Relaxed crystal structures

Cs3(SeO4)F (P-43m), relaxed in r2SCAN+rVV10:
{"group": "P-43m", "cell": {"a": 5.993}, "sites": [["Cs", "3c", 0, 0.5, 0.5], ["Se", "1a", 0, 0, 0], ["O", "4e", 0.1589, 0.1589, 0.1589], ["F", "1b", 0.5, 0.5, 0.5]]}

Bi2O2Se (I4/mmm), relaxed in r2SCAN+rVV10:
{"group": "I4/mmm", "cell": {"a": 3.878, "c": 12.192}, "sites": [["Bi", "4e", 0, 0, 0.3532], ["Se", "2a", 0, 0, 0], ["O", "4d", 0, 0.5, 0.25]]}

RbAuSeO4 (P21/m), relaxed in r2SCAN+rVV10:
{"group": "P2_1/m", "cell": {"a": 9.1, "b": 5.759, "c": 4.945, "beta": 107.03}, "sites": [["Au", "2a", 0, 0, 0], ["Rb", "2e", 0.3533, 0.25, 0.3675], ["Se", "2e", 0.2861, 0.75, 0.8266], ["O", "4f", 0.1842, 0.5078, 0.8441], ["O", "2e", 0.4479, 0.75, 0.0768], ["O", "2e", 0.3138, 0.75, 0.5163]]}

Th(SeO3)F2 (P-1), relaxed in r2SCAN+rVV10:
{"group": "P-1", "cell": {"a": 3.887, "b": 6.91, "c": 7.775, "alpha": 77.07, "beta": 98.45, "gamma": 89.01}, "sites": [["Th", "2i", 0.823, 0.8131, 0.2168], ["Se", "2i", 0.4163, 0.7147, 0.6558], ["O", "2i", 0.3899, 0.7667, 0.4228], ["O", "2i", 0.1481, 0.9013, 0.6732], ["O", "2i", 0.1373, 0.5283, 0.6774], ["F", "2i", 0.2783, 0.0502, 0.0944], ["F", "2i", 0.2949, 0.6885, 0.0995]]}

YAuO2(SeO4) (C2/m), relaxed in r2SCAN+rVV10:
{"group": "C2/m", "cell": {"a": 5.935, "b": 17.477, "c": 5.628, "beta": 114.22}, "sites": [["Y", "4g", 0, 0.1713, 0], ["Au", "2a", 0, 0, 0], ["Au", "2b", 0, 0.5, 0], ["Se", "4h", 0, 0.3217, 0.5], ["O", "8j", 0.0929, 0.2676, 0.7682], ["O", "8j", 0.2344, 0.0759, 0.9597], ["O", "8j", 0.2475, 0.1316, 0.4512]]}

LaAuO2(SeO4) (C2/m), relaxed in r2SCAN+rVV10:
{"group": "C2/m", "cell": {"a": 5.969, "b": 18.987, "c": 5.449, "beta": 109.49}, "sites": [["La", "4g", 0, 0.166, 0], ["Au", "2a", 0, 0, 0], ["Au", "2b", 0, 0.5, 0], ["Se", "4h", 0, 0.32, 0.5], ["O", "8j", 0.0876, 0.2704, 0.7673], ["O", "8j", 0.2422, 0.0696, 0.9727], ["O", "8j", 0.2593, 0.1362, 0.4804]]}

LaAuO2(SeO4) (P2/c), relaxed in r2SCAN+rVV10:
{"group": "P2/c", "cell": {"a": 5.358, "b": 9.572, "c": 5.981, "beta": 108.67}, "sites": [["La", "2e", 0, 0.3316, 0.25], ["Au", "2e", 0, 0.9945, 0.25], ["Se", "2f", 0.5, 0.6387, 0.25], ["O", "4g", 0.7698, 0.5404, 0.3439], ["O", "4g", 0.9951, 0.1379, 0.4914], ["O", "4g", 0.494, 0.2754, 0.5122]]}

LaAuO2(SeO3) (P-1), relaxed in r2SCAN+rVV10:
{"group": "P-1", "cell": {"a": 5.87, "b": 9.818, "c": 4.74, "alpha": 91.11, "beta": 99.94, "gamma": 71.53}, "sites": [["Au", "1a", 0, 0, 0], ["Au", "1d", 0.5, 0, 0], ["La", "2i", 0.8322, 0.3537, 0.0124], ["Se", "2i", 0.3118, 0.3131, 0.5168], ["O", "2i", 0.0266, 0.3235, 0.5765], ["O", "2i", 0.2168, 0.4069, 0.1949], ["O", "2i", 0.4026, 0.4375, 0.7263], ["O", "2i", 0.1979, 0.1277, 1.1234], ["O", "2i", 0.6791, 0.1455, 0.0314]]}

LaAuO2(SeO4) (P-1), relaxed in r2SCAN+rVV10:
{"group": "P-1", "cell": {"a": 5.08, "b": 5.893, "c": 9.955, "alpha": 97.74, "beta": 104.66, "gamma": 103.71}, "sites": [["La", "2i", 0.4292, 0.1648, 0.3176], ["Au", "1a", 0, 0, 0], ["Au", "1c", 0, 0.5, 0], ["Se", "2i", 0.1068, 0.2804, 0.6344], ["O", "2i", 0.1925, 0.059, 0.7022], ["O", "2i", 0.1887, 0.3171, 0.1302], ["O", "2i", 0.2026, 0.5343, 0.7469], ["O", "2i", 0.1997, 0.8214, 0.1279], ["O", "2i", 0.2441, 0.8183, 0.434], ["O", "2i", 0.2556, 0.3475, 0.5099]]}

YAuO2(SeO4) (P-1), relaxed in r2SCAN+rVV10:
{"group": "P-1", "cell": {"a": 4.848, "b": 5.924, "c": 9.283, "alpha": 92.55, "beta": 100.64, "gamma": 105.55}, "sites": [["Y", "2i", 0.4345, 0.1188, 0.2995], ["Au", "1a", 0, 0, 0], ["Au", "1c", 0, 0.5, 0], ["Se", "2i", 0.1175, 0.2805, 0.6069], ["O", "2i", 0.2063, 0.077, 0.7058], ["O", "2i", 0.2023, 0.3003, 0.1264], ["O", "2i", 0.2171, 0.5343, 0.7049], ["O", "2i", 0.2242, 0.8106, 0.1179], ["O", "2i", 0.2467, 0.817, 0.4425], ["O", "2i", 0.2483, 0.3079, 0.4574]]}
